Relaxed structures: Ba2CdSb2

In Ba2CdSb2, a fraction x of the Ba atoms was replaced by Sr. Every composition used one cell of 10 atoms with 4 of these sites, and the atoms and the lattice relaxed.

Ba2CdSb2 (Cmc21), relaxed in PBEsol+D3(BJ) (VASP):
{"group": "Cmc2_1", "cell": {"a": 4.829, "b": 17.858, "c": 8.059}, "sites": [["Ba", "4a", 0, 0.0304, 0.9973], ["Ba", "4a", 0, 0.2059, 0.6748], ["Cd", "4a", 0, 0.4082, 0.8431], ["Sb", "4a", 0, 0.1708, 0.2626], ["Sb", "4a", 0, 0.4348, 0.2069]]}

Ba2CdSb2 (Cmc21), relaxed in B3LYP+SOC (our DFT code):
{"group": "Cmc2_1", "cell": {"a": 4.955, "b": 18.784, "c": 8.688}, "sites": [["Ba", "4a", 0, 0.0333, 0.4986], ["Ba", "4a", 0, 0.2047, 0.8391], ["Cd", "4a", 0, 0.408, 0.6506], ["Sb", "4a", 0, 0.1696, 0.2324], ["Sb", "4a", 0, 0.4367, 0.2947]]}

Ba3SrCd2Sb4 (Cm), relaxed in PBEsol (our DFT code):
{"group": "Cm", "cell": {"a": 18.198, "b": 4.832, "c": 8.069, "beta": 90.35}, "sites": [["Ba", "2a", 0.2045, 0, 0.1748], ["Ba", "2a", 0.295, 0.5, 0.6734], ["Ba", "2a", 0.4716, 0.5, 0.9991], ["Cd", "2a", 0.0924, 0.5, 0.8448], ["Cd", "2a", 0.4096, 0, 0.3432], ["Sb", "2a", 0.0647, 0.5, 0.218], ["Sb", "2a", 0.1671, 0, 0.7535], ["Sb", "2a", 0.3307, 0.5, 0.2591], ["Sb", "2a", 0.4375, 0, 0.7037], ["Sr", "2a", 0.027, 0, 0.4998]]}

Ba3SrCd2Sb4 (Cm), relaxed in r2SCAN (our DFT code):
{"group": "Cm", "cell": {"a": 18.535, "b": 4.887, "c": 8.225, "beta": 90.33}, "sites": [["Ba", "2a", 0.0289, 0, 0.0011], ["Ba", "2a", 0.2046, 0, 0.3278], ["Ba", "2a", 0.296, 0.5, 0.8256], ["Cd", "2a", 0.0903, 0.5, 0.6554], ["Cd", "2a", 0.4077, 0, 0.1551], ["Sb", "2a", 0.0617, 0.5, 0.2979], ["Sb", "2a", 0.1685, 0, 0.7398], ["Sb", "2a", 0.3339, 0.5, 0.2453], ["Sb", "2a", 0.4361, 0, 0.7826], ["Sr", "2a", 0.4725, 0.5, 0.5001]]}

BaSrCdSb2 (Cm), relaxed in PBEsol (our DFT code):
{"group": "Cm", "cell": {"a": 17.875, "b": 4.799, "c": 8.088, "beta": 91.03}, "sites": [["Ba", "2a", 0.0305, 0, 0.0012], ["Ba", "2a", 0.2935, 0.5, 0.1671], ["Cd", "2a", 0.0907, 0.5, 0.3489], ["Cd", "2a", 0.4067, 0, 0.8415], ["Sb", "2a", 0.0666, 0.5, 0.7083], ["Sb", "2a", 0.171, 0, 0.2738], ["Sb", "2a", 0.3291, 0.5, 0.7441], ["Sb", "2a", 0.4347, 0, 0.215], ["Sr", "2a", 0.2042, 0, 0.6691], ["Sr", "2a", 0.473, 0.5, 0.5005]]}

BaSrCdSb2 (Cm), relaxed in r2SCAN (our DFT code):
{"group": "Cm", "cell": {"a": 18.183, "b": 4.847, "c": 8.256, "beta": 90.99}, "sites": [["Ba", "2a", 0.0314, 0, 0.001], ["Ba", "2a", 0.2941, 0.5, 0.167], ["Cd", "2a", 0.0906, 0.5, 0.3505], ["Cd", "2a", 0.4065, 0, 0.8422], ["Sb", "2a", 0.0658, 0.5, 0.7064], ["Sb", "2a", 0.1701, 0, 0.275], ["Sb", "2a", 0.3297, 0.5, 0.7462], ["Sb", "2a", 0.4358, 0, 0.2145], ["Sr", "2a", 0.2038, 0, 0.6659], ["Sr", "2a", 0.4721, 0.5, 0.5007]]}

BaSrCdSb2 (Cm), relaxed in PBEsol+D3(BJ) (VASP):
{"group": "Cm", "cell": {"a": 17.67, "b": 4.785, "c": 7.748, "beta": 91.58}, "sites": [["Ba", "2a", 0.0267, 0, 0.0014], ["Ba", "2a", 0.2939, 0.5, 0.1746], ["Cd", "2a", 0.0927, 0.5, 0.3447], ["Cd", "2a", 0.4051, 0, 0.8345], ["Sb", "2a", 0.0685, 0.5, 0.7144], ["Sb", "2a", 0.1727, 0, 0.2682], ["Sb", "2a", 0.3277, 0.5, 0.7302], ["Sb", "2a", 0.4334, 0, 0.2186], ["Sr", "2a", 0.2031, 0, 0.6826], ["Sr", "2a", 0.4763, 0.5, 0.5002]]}

BaSrCdSb2 (Cm), relaxed in B3LYP+SOC (our DFT code):
{"group": "Cm", "cell": {"a": 18.488, "b": 4.876, "c": 8.459, "beta": 90.86}, "sites": [["Ba", "2a", 0.0335, 0, 0.0036], ["Ba", "2a", 0.2956, 0.5, 0.1627], ["Cd", "2a", 0.0912, 0.5, 0.3526], ["Cd", "2a", 0.4057, 0, 0.8434], ["Sb", "2a", 0.0652, 0.5, 0.7061], ["Sb", "2a", 0.1714, 0, 0.2749], ["Sb", "2a", 0.3284, 0.5, 0.7478], ["Sb", "2a", 0.4366, 0, 0.2155], ["Sr", "2a", 0.2025, 0, 0.659], ["Sr", "2a", 0.4699, 0.5, 0.5039]]}

BaSr3Cd2Sb4 (Cm), relaxed in PBEsol (our DFT code):
{"group": "Cm", "cell": {"a": 17.526, "b": 4.757, "c": 8.135, "beta": 90.5}, "sites": [["Ba", "2a", 0.4677, 0.5, 0.5013], ["Cd", "2a", 0.0934, 0.5, 0.3473], ["Cd", "2a", 0.4089, 0, 0.8451], ["Sb", "2a", 0.0688, 0.5, 0.7177], ["Sb", "2a", 0.1735, 0, 0.262], ["Sb", "2a", 0.3244, 0.5, 0.7666], ["Sb", "2a", 0.4337, 0, 0.2033], ["Sr", "2a", 0.0307, 0, 0.0024], ["Sr", "2a", 0.2047, 0, 0.6633], ["Sr", "2a", 0.2943, 0.5, 0.1604]]}

BaSr3Cd2Sb4 (Cm), relaxed in r2SCAN (our DFT code):
{"group": "Cm", "cell": {"a": 17.818, "b": 4.799, "c": 8.294, "beta": 90.46}, "sites": [["Ba", "2a", 0.4667, 0.5, 0.5014], ["Cd", "2a", 0.0937, 0.5, 0.3479], ["Cd", "2a", 0.4086, 0, 0.8468], ["Sb", "2a", 0.0677, 0.5, 0.7171], ["Sb", "2a", 0.1731, 0, 0.2634], ["Sb", "2a", 0.3247, 0.5, 0.7678], ["Sb", "2a", 0.4348, 0, 0.2018], ["Sr", "2a", 0.0318, 0, 0.0027], ["Sr", "2a", 0.2041, 0, 0.6621], ["Sr", "2a", 0.2948, 0.5, 0.1585]]}

Sr2CdSb2 (Cmc21), relaxed in PBEsol+D3(BJ) (VASP):
{"group": "Cmc2_1", "cell": {"a": 4.73, "b": 17.54, "c": 7.379}, "sites": [["Cd", "4a", 0, 0.4044, 0.8334], ["Sb", "4a", 0, 0.1746, 0.2338], ["Sb", "4a", 0, 0.4313, 0.2234], ["Sr", "4a", 0, 0.0208, 0.0029], ["Sr", "4a", 0, 0.2018, 0.6912]]}

Sr2CdSb2 (Cmc21), relaxed in B3LYP+SOC (our DFT code):
{"group": "Cmc2_1", "cell": {"a": 4.789, "b": 18.214, "c": 8.19}, "sites": [["Cd", "4a", 0, 0.4065, 0.8476], ["Sb", "4a", 0, 0.174, 0.2547], ["Sb", "4a", 0, 0.4348, 0.2149], ["Sr", "4a", 0, 0.0312, 0.006], ["Sr", "4a", 0, 0.202, 0.6615]]}
